Relaxed structures from a DFT study of O on Te's site at the perfect screw dislocation in CdTe (F-43m)

They can include metastable forms and reference structures, such as a clean host or a free molecule. Learned potentials proposed many of the starting structures, and made any amorphous part.

The defect in the dipole's cell (Cd288OTe287), relaxed in r2SCAN:
576
Lattice="24.4714 -22.6404 2.3182 23.7863 22.6404 -2.3204 0 0 18.5481" pbc="T T T"
Cd 33.032 11.835 -0.906
Cd 30.341 8.061 -0.77
Cd 16.924 11.761 -0.842
Te 16.914 14.597 -0.788
Te 22.298 10.819 -0.671
Te 30.35 10.898 -0.725
Te 27.671 7.101 -0.643
Cd 22.292 7.982 -0.645
Cd 24.967 11.787 -0.629
Cd 19.591 15.519 -0.567
Te 24.961 14.622 -0.5
Cd 27.629 15.59 -0.539
Te 19.528 18.338 -0.272
Te 27.579 18.42 -0.265
Cd 22.181 19.311 -0.199
Te 2.275 -0.471 0.208
Te 42.556 -0.61 0.334
Cd 45.189 0.413 0.267
Cd 4.932 0.509 0.267
Cd 30.616 -3.241 0.356
Cd 14.463 -3.309 0.483
Te 10.303 -0.44 0.5
Te 4.895 3.336 0.54
Te 36.18 -4.039 0.588
Cd 7.559 4.295 0.745
Cd 39.774 4.175 0.8
Te 7.565 7.13 0.802
Cd 36.077 -6.874 0.895
Te 39.737 7.009 0.972
Cd 37.422 0.281 1.147
Te 37.127 3.124 1.103
Cd 10.248 8.046 1.078
Cd 12.914 11.865 1.128
Cd 34.382 8.018 1.246
Te 12.942 3.251 1.292
Te 15.599 7.036 1.345
Cd 11.92 -6.972 1.395
Cd 12.924 0.414 1.399
Te 34.37 10.86 1.386
Cd 38.847 -2.917 1.527
Cd 15.624 4.194 1.539
Te 31.694 7.12 1.533
Te 18.275 10.813 1.481
Te 9.248 -7.963 1.597
Cd 31.687 4.287 1.596
Cd 18.275 7.975 1.552
Cd 20.951 11.75 1.645
Cd 28.995 11.824 1.607
Te 11.939 -4.136 1.715
Te 20.987 3.257 1.746
Te 23.649 7.058 1.679
Cd 26.318 8.025 1.676
Te 26.324 10.862 1.682
Te 20.942 14.583 1.749
Te 29.027 3.327 1.797
Cd 23.656 4.223 1.82
Te 28.993 14.661 1.759
Cd 23.608 15.549 1.829
Te 18.362 -0.561 1.867
Cd 6.454 -3.235 1.961
Te 34.697 -0.392 2.011
Cd 21.023 0.424 2.002
O 38.953 -0.847 2.06
Te 26.429 -0.475 2.114
Cd 29.088 0.497 2.068
Te 23.552 18.377 2.096
Cd 26.213 19.353 2.076
Te 23.905 -4.263 2.505
Cd 18.534 -3.348 2.529
Cd 26.571 -3.291 2.544
Cd 0.905 0.458 2.549
Te 46.501 -0.52 2.589
Te 6.283 -0.445 2.568
Cd 40.81 0.069 2.572
Te 32.001 -4.178 2.708
Cd 23.984 -18.421 2.823
Cd 23.957 -7.093 2.786
Te 15.879 -4.302 2.808
Cd 34.657 -3.179 2.776
Cd 8.929 0.535 2.823
Te 21.319 -19.4 2.889
Te 26.67 -11.776 2.946
Te 21.291 -8.064 2.856
Te 29.349 -7.971 2.863
Cd 43.657 4.081 2.896
Te 23.988 -15.585 2.955
Cd 26.658 -14.615 2.968
Cd 21.296 -10.9 2.977
Cd 29.342 -10.81 3.028
Cd 32.029 -7.021 3
Te 41.011 3.01 3.047
Cd 18.631 -14.694 3.081
Te 18.624 -11.856 3.143
Cd 15.925 -7.125 3.101
Te 8.917 3.359 3.074
Te 34.716 -11.751 3.247
Te 37.369 -7.929 3.264
Cd 38.392 7.988 3.308
Cd 35.697 4.183 3.366
Te 11.589 7.07 3.421
Cd 13.257 -10.827 3.496
Te 35.717 7.035 3.537
Te 14.247 10.865 3.471
Cd 11.591 4.226 3.574
Cd 14.263 8.021 3.635
Te 13.256 -7.985 3.669
Cd 33.031 11.84 3.723
Cd 40 -6.942 3.767
Te 14.317 -0.656 3.848
Cd 16.915 11.815 3.758
Te 16.891 14.659 3.764
Cd 7.884 -7.03 3.939
Te 16.958 3.214 3.884
Te 33.032 3.36 3.924
Te 19.623 7.024 3.881
Cd 30.343 8.058 3.86
Te 30.352 10.895 3.91
Te 39.936 -4.098 3.977
Cd 19.627 4.184 4.046
Te 27.673 7.099 3.992
Cd 22.296 7.981 3.991
Te 22.302 10.818 3.964
Cd 24.971 11.783 4.007
Cd 16.962 0.365 4.138
Te 25.012 3.293 4.149
Cd 27.676 4.264 4.108
Te 24.966 14.619 4.134
Cd 19.578 15.533 4.055
Cd 27.634 15.587 4.096
Te 7.824 -4.191 4.238
Cd 10.469 -3.18 4.164
Cd 33.072 0.547 4.168
Te 22.395 -0.511 4.349
Te 19.532 18.361 4.344
Cd 42.631 -3.337 4.376
Te 30.433 -0.457 4.409
Cd 25.058 0.462 4.406
Te 27.581 18.417 4.367
Cd 22.195 19.327 4.424
Cd 22.545 -3.323 4.802
Te 2.271 -0.477 4.841
Te 19.887 -4.301 4.861
Te 27.935 -4.226 4.887
Te 42.319 -0.538 4.932
Cd 45.016 0.404 4.881
Cd 4.928 0.505 4.903
Cd 30.606 -3.259 4.985
Te 25.342 -19.351 5.127
Te 25.305 -8.032 5.114
Cd 14.466 -3.309 5.119
Te 10.306 -0.44 5.135
Cd 28.008 -18.379 5.178
Cd 19.941 -7.127 5.169
Cd 27.975 -7.061 5.162
Te 4.889 3.331 5.175
Te 28.009 -15.543 5.287
Cd 22.603 -14.699 5.277
Te 22.633 -11.853 5.291
Cd 25.301 -10.871 5.257
Te 36.023 -4.116 5.275
Te 19.938 -15.697 5.38
Cd 30.681 -14.582 5.425
Te 30.691 -11.744 5.362
Te 17.274 -8.075 5.411
Te 33.368 -7.956 5.358
Cd 39.813 4.157 5.375
Cd 7.555 4.286 5.381
Te 7.559 7.121 5.438
Cd 17.275 -10.91 5.469
Cd 33.371 -10.799 5.544
Cd 36.036 -6.96 5.556
Te 39.732 7.004 5.596
Cd 10.243 8.028 5.716
Te 14.593 -11.811 5.787
Te 37.031 3.464 5.775
Cd 12.907 11.826 5.769
Te 12.944 3.252 5.927
Cd 34.371 8.029 5.87
Cd 11.921 -6.971 6.03
Cd 12.928 0.415 6.035
Te 15.601 7.037 5.976
Te 34.367 10.872 6.018
Te 18.266 10.831 6.083
Te 9.249 -7.959 6.23
Cd 15.627 4.194 6.174
Te 31.69 7.125 6.173
Cd 18.274 7.99 6.174
Cd 28.998 11.824 6.242
Cd 31.676 4.295 6.263
Te 23.652 7.055 6.315
Cd 26.321 8.022 6.314
Te 26.327 10.859 6.319
Cd 20.946 11.756 6.273
Te 11.941 -4.135 6.35
Cd 38.567 -3.282 6.374
Te 20.99 3.255 6.382
Te 29.019 3.327 6.436
Te 20.938 14.592 6.366
Te 28.996 14.66 6.395
Te 18.363 -0.561 6.504
Cd 36.596 0.855 6.466
Cd 23.659 4.22 6.457
Cd 23.607 15.553 6.455
Cd 6.457 -3.24 6.593
Te 34.193 -0.491 6.628
Cd 21.024 0.421 6.639
Te 26.41 -0.479 6.749
Cd 29.068 0.5 6.703
Te 23.555 18.383 6.72
Cd 26.218 19.356 6.707
Te 23.897 -4.267 7.139
Cd 18.535 -3.348 7.165
Cd 26.561 -3.294 7.177
Te 6.284 -0.45 7.2
Te 46.455 -0.503 7.163
Cd 0.872 0.459 7.159
Cd 23.966 -18.437 7.448
Cd 23.954 -7.096 7.42
Te 15.88 -4.301 7.445
Te 31.934 -4.203 7.367
Cd 41.065 0.378 7.375
Te 21.292 -19.405 7.513
Te 21.288 -8.066 7.489
Te 29.321 -7.992 7.504
Cd 34.603 -3.257 7.529
Cd 8.93 0.53 7.457
Te 23.974 -15.599 7.588
Cd 26.646 -14.629 7.601
Te 26.656 -11.791 7.582
Cd 21.296 -10.902 7.608
Cd 18.622 -14.692 7.702
Cd 29.329 -10.829 7.666
Cd 15.926 -7.123 7.737
Cd 31.997 -7.044 7.651
Te 41.074 3.213 7.708
Te 8.915 3.353 7.71
Te 18.623 -11.855 7.774
Te 38.43 -0.673 7.808
Te 34.706 -11.771 7.886
Te 37.375 -7.972 7.912
Cd 38.411 8.001 7.943
Cd 13.256 -10.82 8.132
Te 11.585 7.058 8.059
Te 14.249 10.841 8.112
Cd 11.589 4.215 8.211
Cd 35.651 4.363 8.152
Te 35.698 7.169 8.219
Te 13.256 -7.98 8.306
Cd 14.262 8 8.273
Cd 40.046 -7.093 8.432
Cd 16.93 11.748 8.406
Cd 33.032 11.842 8.363
Te 16.928 14.584 8.434
Te 14.321 -0.655 8.486
Te 16.96 3.214 8.52
Te 19.62 7.028 8.506
Cd 30.342 8.065 8.505
Cd 7.887 -7.03 8.576
Te 33.016 3.37 8.586
Te 27.674 7.098 8.632
Cd 22.295 7.98 8.625
Te 22.3 10.819 8.591
Te 30.351 10.901 8.551
Cd 24.971 11.784 8.64
Te 39.99 -4.263 8.685
Cd 19.629 4.187 8.679
Cd 19.599 15.519 8.692
Cd 27.634 15.587 8.73
Cd 10.472 -3.182 8.8
Cd 16.966 0.365 8.777
Te 25.011 3.292 8.79
Cd 27.675 4.263 8.757
Te 24.964 14.621 8.763
Te 7.826 -4.19 8.873
Cd 42.657 -3.338 8.996
Te 22.393 -0.511 8.99
Cd 32.93 0.553 8.953
Te 19.552 18.345 8.97
Te 27.585 18.42 8.998
Te 30.32 -0.464 9.092
Cd 25.057 0.462 9.05
Cd 22.21 19.319 9.06
Cd 22.546 -3.323 9.441
Te 2.262 -0.471 9.45
Te 19.887 -4.299 9.499
Te 27.901 -4.236 9.53
Cd 45.141 0.416 9.544
Cd 4.922 0.504 9.528
Cd 30.564 -3.261 9.648
Te 42.473 -0.553 9.645
Te 25.331 -19.352 9.756
Cd 28 -18.384 9.812
Te 25.296 -8.029 9.753
Cd 19.945 -7.124 9.805
Cd 27.965 -7.066 9.806
Cd 14.467 -3.307 9.757
Te 10.306 -0.442 9.771
Te 4.887 3.33 9.808
Cd 19.964 -18.468 9.861
Te 28.003 -15.547 9.921
Cd 22.631 -14.669 9.915
Te 22.638 -11.83 9.928
Cd 25.308 -10.865 9.896
Te 36.056 -4.151 9.924
Te 19.959 -15.628 10.017
Te 30.685 -11.751 9.999
Te 17.277 -8.068 10.048
Te 33.366 -7.968 9.994
Cd 7.553 4.283 10.017
Cd 30.676 -14.589 10.062
Cd 17.283 -10.902 10.104
Cd 39.744 4.192 10.06
Te 7.556 7.118 10.074
Cd 33.367 -10.811 10.182
Cd 36.041 -6.996 10.2
Te 39.73 7.03 10.246
Cd 37.027 0.429 10.299
Te 37.055 3.266 10.344
Te 14.601 -11.797 10.421
Cd 10.241 8.022 10.353
Cd 12.91 11.807 10.409
Te 12.942 3.248 10.565
Te 15.599 7.028 10.618
Cd 34.35 8.081 10.578
Cd 11.922 -6.969 10.669
Cd 12.927 0.411 10.672
Te 18.277 10.8 10.736
Te 34.364 10.911 10.678
Cd 15.625 4.187 10.811
Te 31.68 7.14 10.824
Cd 18.279 7.962 10.815
Te 9.249 -7.956 10.87
Cd 31.669 4.31 10.916
Cd 20.952 11.742 10.908
Cd 28.996 11.825 10.885
Te 11.941 -4.133 10.989
Cd 38.614 -3.291 11.039
Te 20.99 3.26 11.02
Te 23.65 7.058 10.952
Cd 26.322 8.023 10.954
Te 26.323 10.862 10.956
Te 20.952 14.576 11.003
Te 28.991 14.663 11.035
Te 18.369 -0.558 11.145
Te 29.014 3.335 11.089
Cd 23.662 4.221 11.101
Cd 23.616 15.547 11.094
Cd 6.462 -3.239 11.229
Te 34.416 -0.439 11.181
Cd 21.032 0.426 11.285
Cd 26.233 19.357 11.342
Te 26.38 -0.48 11.41
Cd 29.024 0.511 11.407
Te 23.574 18.377 11.354
Te 23.889 -4.266 11.783
Cd 18.538 -3.345 11.803
Cd 26.553 -3.295 11.828
Te 46.531 -0.511 11.825
Te 6.282 -0.447 11.829
Cd 0.933 0.467 11.802
Te 31.943 -4.198 11.994
Cd 41.098 0.362 12.027
Cd 23.992 -18.421 12.093
Te 21.285 -8.062 12.13
Te 29.329 -7.985 12.141
Cd 23.951 -7.094 12.063
Te 15.883 -4.297 12.082
Cd 34.592 -3.196 12.121
Cd 8.929 0.531 12.091
Te 21.325 -19.392 12.157
Te 23.987 -15.586 12.227
Cd 26.658 -14.62 12.24
Te 26.663 -11.783 12.22
Cd 21.296 -10.897 12.25
Cd 29.335 -10.821 12.305
Cd 32.007 -7.038 12.289
Te 41.085 3.206 12.337
Te 8.913 3.354 12.347
Cd 18.626 -14.682 12.353
Te 18.623 -11.845 12.415
Cd 15.93 -7.119 12.376
Te 38.47 -0.678 12.398
Te 34.706 -11.777 12.523
Te 37.384 -7.994 12.551
Cd 38.395 8 12.594
Cd 35.711 4.226 12.714
Te 11.584 7.058 12.698
Cd 13.265 -10.816 12.772
Cd 11.588 4.216 12.848
Te 35.717 7.067 12.834
Te 14.248 10.839 12.758
Te 13.26 -7.975 12.944
Cd 14.26 7.999 12.914
Cd 33.028 11.848 13.03
Cd 40.06 -7.138 13.078
Te 14.317 -0.656 13.124
Cd 16.935 11.727 13.05
Te 16.941 14.559 13.085
Cd 7.884 -7.033 13.217
Te 16.957 3.213 13.16
Te 33.043 3.354 13.206
Te 19.619 7.025 13.155
Cd 30.34 8.065 13.162
Te 22.296 10.82 13.236
Te 30.349 10.902 13.195
Te 40.038 -4.316 13.319
Cd 19.626 4.185 13.319
Te 27.67 7.102 13.277
Cd 22.293 7.982 13.262
Cd 24.967 11.786 13.279
Cd 19.61 15.497 13.33
Cd 10.467 -3.182 13.44
Cd 16.962 0.364 13.413
Te 25.015 3.295 13.436
Cd 27.68 4.267 13.412
Te 24.96 14.622 13.41
Cd 27.63 15.591 13.371
Te 7.821 -4.191 13.515
Cd 33.064 0.532 13.514
Cd 42.688 -3.356 13.63
Te 22.401 -0.505 13.64
Te 19.594 18.32 13.591
Te 27.577 18.422 13.647
Te 30.419 -0.452 13.71
Cd 25.066 0.466 13.727
Cd 22.239 19.318 13.695
Te 19.887 -4.297 14.139
Cd 22.545 -3.318 14.085
Te 2.291 -0.471 14.1
Te 27.923 -4.223 14.168
Cd 45.184 0.424 14.18
Cd 4.946 0.51 14.17
Cd 30.591 -3.251 14.284
Te 42.533 -0.57 14.267
Te 25.351 -19.345 14.398
Te 25.306 -8.021 14.391
Cd 19.944 -7.122 14.447
Cd 27.976 -7.054 14.443
Cd 14.466 -3.309 14.394
Te 10.301 -0.441 14.408
Cd 19.97 -18.467 14.498
Cd 28.016 -18.374 14.452
Cd 25.315 -10.857 14.534
Te 36.077 -4.133 14.513
Te 4.894 3.337 14.451
Te 28.013 -15.539 14.561
Cd 22.639 -14.662 14.554
Te 22.644 -11.823 14.567
Te 30.692 -11.744 14.637
Te 33.378 -7.961 14.628
Te 19.968 -15.626 14.658
Cd 30.685 -14.581 14.7
Cd 17.28 -10.903 14.746
Te 17.277 -8.068 14.688
Cd 39.771 4.173 14.704
Cd 7.559 4.291 14.656
Te 7.561 7.126 14.714
Cd 33.373 -10.801 14.817
Cd 36.05 -6.966 14.819
Cd 37.06 0.409 14.854
Te 39.737 7.017 14.881
Te 37.084 3.242 14.973
Cd 10.244 8.032 14.991
Cd 12.905 11.831 15.044
Te 14.597 -11.8 15.064
Te 12.941 3.249 15.203
Cd 34.389 8.003 15.198
Cd 11.922 -6.97 15.308
Cd 12.923 0.413 15.309
Te 15.599 7.031 15.259
Te 34.373 10.851 15.311
Cd 15.624 4.19 15.45
Te 18.271 10.809 15.396
Te 9.247 -7.951 15.515
Te 31.699 7.113 15.46
Cd 18.276 7.972 15.462
Cd 28.99 11.83 15.523
Te 11.94 -4.133 15.626
Cd 38.661 -3.293 15.633
Cd 31.711 4.276 15.551
Te 23.644 7.061 15.591
Cd 26.313 8.029 15.592
Te 26.319 10.866 15.595
Cd 20.948 11.746 15.555
Te 20.985 3.259 15.659
Te 29.045 3.324 15.727
Cd 23.653 4.226 15.735
Te 20.941 14.579 15.662
Te 28.99 14.666 15.673
Cd 23.606 15.55 15.739
Te 18.359 -0.561 15.782
Te 34.463 -0.451 15.806
Cd 6.454 -3.238 15.871
Cd 21.018 0.425 15.921
Te 23.554 18.378 16.017
Cd 26.214 19.357 15.992
Te 26.464 -0.463 16.053
Cd 29.144 0.497 16.054
Te 23.906 -4.256 16.42
Cd 18.534 -3.348 16.443
Cd 0.947 0.473 16.444
Cd 26.57 -3.281 16.464
Te 46.552 -0.514 16.467
Te 6.283 -0.446 16.478
Te 31.985 -4.184 16.623
Cd 41.142 0.32 16.635
Cd 24.001 -18.416 16.731
Cd 23.96 -7.086 16.7
Te 15.879 -4.303 16.721
Cd 8.929 0.533 16.733
Te 21.335 -19.388 16.794
Te 21.293 -8.056 16.768
Te 29.343 -7.975 16.776
Cd 34.659 -3.207 16.757
Cd 43.749 4.163 16.814
Te 23.995 -15.58 16.865
Cd 26.665 -14.612 16.879
Te 26.671 -11.775 16.858
Cd 21.299 -10.892 16.888
Cd 29.344 -10.812 16.943
Cd 32.019 -7.019 16.921
Te 38.525 -0.705 16.936
Cd 18.628 -14.683 16.993
Cd 15.925 -7.125 17.015
Te 41.092 3.179 16.984
Te 8.916 3.357 16.986
Te 18.627 -11.845 17.053
Te 34.707 -11.767 17.161
Te 37.379 -7.971 17.183
Cd 38.397 7.982 17.225
Te 11.586 7.065 17.335
Cd 13.256 -10.826 17.414
Cd 35.761 4.141 17.369
Te 14.245 10.856 17.393
Cd 11.59 4.222 17.486
Te 35.737 7.001 17.479
Te 13.256 -7.984 17.583
Cd 14.261 8.014 17.551
Cd 40.064 -7.159 17.721
Te 14.314 -0.657 17.76
Te 16.956 3.214 17.797
Te 19.619 7.026 17.796
Cd 7.881 -7.025 17.858
Te 40.075 -4.339 17.916
Te 33.078 3.321 17.853
Cd 19.624 4.186 17.958
Cd 27.676 4.267 18.024
Cd 10.468 -3.181 18.076
Cd 16.958 0.365 18.051
Te 25.012 3.296 18.063
Te 7.821 -4.186 18.153
Cd 42.717 -3.374 18.229
Cd 33.255 0.498 18.219
Te 22.4 -0.509 18.264
Cd 25.063 0.465 18.326
Te 30.55 -0.432 18.376
Cd 22.547 -3.321 18.719
Te 19.888 -4.3 18.775
Te 27.946 -4.212 18.801
Te 25.352 -19.34 19.041
Te 25.315 -8.015 19.027
Cd 28.017 -18.366 19.092
Cd 19.942 -7.126 19.083
Cd 27.986 -7.046 19.076
Te 28.019 -15.53 19.2
Cd 22.638 -14.663 19.189
Te 22.647 -11.823 19.204
Cd 25.317 -10.852 19.17
Te 19.97 -15.633 19.293
Cd 30.691 -14.566 19.338
Te 30.707 -11.727 19.274
Te 17.276 -8.076 19.325
Te 33.411 -7.923 19.258
Cd 17.277 -10.912 19.384
Cd 33.388 -10.768 19.453
Te 14.596 -11.816 19.701
